Relaxed structures: P-6m2 WC(10-11) on Fm-3m Au(111)

4 cells of WC(10-11) on 6 of Au(111), with [1-210] along [10-1]; the film is strained by +0.1% and −0.3% in the plane and +0.1% along its normal. The learned potential PET-MAD placed the film on the substrate, for up to three pairs of terminations. DFT then relaxed up to 6 Å on each side of the interface, with the rest of the substrate held and the rest of the film rigid, and the same atoms of each slab alone.

The interface (30 Au, 28 C and 28 W atoms), relaxed in r2SCAN+rVV10:
86
Lattice="2.9074 0 0 0 15.107 0 0 0 38.4" pbc="T T F"
Au 0.002 1.676 7.5
Au 1.455 4.194 7.5
Au 0.002 6.712 7.5
Au 1.455 9.229 7.5
Au 0.002 11.747 7.5
Au 1.455 14.265 7.5
Au 1.454 2.514 9.928
Au 0 5.032 9.928
Au 1.454 7.55 9.928
Au 0 10.067 9.928
Au 1.454 12.585 9.928
Au 0 15.103 9.928
Au 1.454 0.839 12.3
Au 0 3.357 12.3
Au 1.454 5.875 12.3
Au 0 8.393 12.3
Au 1.454 10.911 12.3
Au 0 13.428 12.3
Au 0.144 1.663 14.623
Au 1.34 4.262 14.633
Au 1.312 9.221 14.624
Au 0.115 11.819 14.631
Au 2.786 6.715 14.779
Au 1.577 14.268 14.775
Au 2.189 2.904 16.928
Au 2.22 10.452 16.927
Au 0.725 0.466 17.172
Au 0.776 8.016 17.17
Au 0.721 5.285 17.274
Au 0.78 12.838 17.271
W 0.744 2.93 19.3
W 2.206 6.812 19.303
W 0.758 10.484 19.299
W 2.203 14.365 19.303
C 0.748 5.152 19.608
C 0.754 12.705 19.608
C 2.201 1.381 19.727
C 2.208 8.935 19.727
W 2.203 4.653 21.127
W 2.206 12.206 21.127
W 0.749 0.884 21.188
W 0.753 8.438 21.188
C 2.205 6.8 21.45
C 2.204 14.353 21.449
C 0.75 3.043 21.46
C 0.752 10.597 21.459
W 2.204 2.545 23.05
W 0.751 6.308 23.041
W 2.205 10.099 23.05
W 0.751 13.861 23.041
C 2.204 4.708 23.347
C 2.205 12.262 23.347
C 0.75 0.926 23.36
C 0.752 8.48 23.361
W 2.204 0.423 24.922
W 0.751 4.2 24.922
W 2.204 7.976 24.922
W 0.751 11.753 24.922
C 2.206 2.59 25.239
C 0.752 6.366 25.239
C 2.206 10.143 25.239
C 0.752 13.92 25.239
W 0.751 2.081 26.815
W 2.205 5.857 26.815
W 0.751 9.634 26.815
W 2.205 13.411 26.815
C 2.205 0.472 27.121
C 0.752 4.249 27.121
C 2.205 8.026 27.121
C 0.752 11.803 27.121
W 2.204 3.74 28.721
W 0.751 7.517 28.721
W 2.204 11.294 28.721
W 0.751 15.07 28.721
C 0.752 2.12 29.017
C 2.205 5.896 29.017
C 0.752 9.673 29.017
C 2.205 13.45 29.017
W 2.203 1.588 30.572
W 0.75 5.364 30.572
W 2.203 9.141 30.572
W 0.75 12.918 30.572
C 0.751 0.042 30.859
C 2.205 3.819 30.859
C 0.751 7.596 30.859
C 2.205 11.372 30.859

The strained slab of P-6m2 WC(10-11) alone (28 C and 28 W atoms), relaxed in r2SCAN+rVV10:
56
Lattice="2.9074 0 0 0 15.107 0 0 0 25.6" pbc="T T F"
W 0.751 2.95 7.056
W 2.205 6.727 7.056
W 0.751 10.504 7.056
W 2.205 14.28 7.056
C 2.205 1.349 7.27
C 0.751 5.126 7.27
C 2.205 8.903 7.27
C 0.751 12.68 7.27
W 0.751 0.851 8.85
W 2.205 4.628 8.85
W 0.751 8.405 8.85
W 2.205 12.181 8.85
C 0.751 3.009 9.141
C 2.205 6.786 9.141
C 0.751 10.562 9.141
C 2.205 14.339 9.141
W 2.205 2.507 10.733
W 0.751 6.284 10.733
W 2.205 10.061 10.733
W 0.751 13.838 10.733
C 0.751 0.899 11.044
C 2.205 4.675 11.045
C 0.751 8.452 11.045
C 2.205 12.229 11.045
W 2.205 0.394 12.613
W 0.751 4.171 12.613
W 2.205 7.948 12.613
W 0.751 11.725 12.613
C 2.206 2.561 12.93
C 0.753 6.338 12.93
C 2.206 10.114 12.93
C 0.753 13.891 12.93
W 0.751 2.052 14.506
W 2.205 5.829 14.506
W 0.751 9.605 14.506
W 2.205 13.382 14.506
C 2.206 0.444 14.812
C 0.752 4.22 14.812
C 2.206 7.997 14.812
C 0.752 11.774 14.812
W 2.205 3.711 16.411
W 0.751 7.488 16.411
W 2.205 11.265 16.411
W 0.751 15.042 16.411
C 0.752 2.091 16.708
C 2.206 5.868 16.708
C 0.752 9.644 16.708
C 2.206 13.421 16.708
W 2.204 1.559 18.262
W 0.75 5.336 18.262
W 2.204 9.113 18.262
W 0.75 12.889 18.262
C 0.752 0.013 18.549
C 2.205 3.79 18.549
C 0.752 7.567 18.549
C 2.205 11.344 18.549
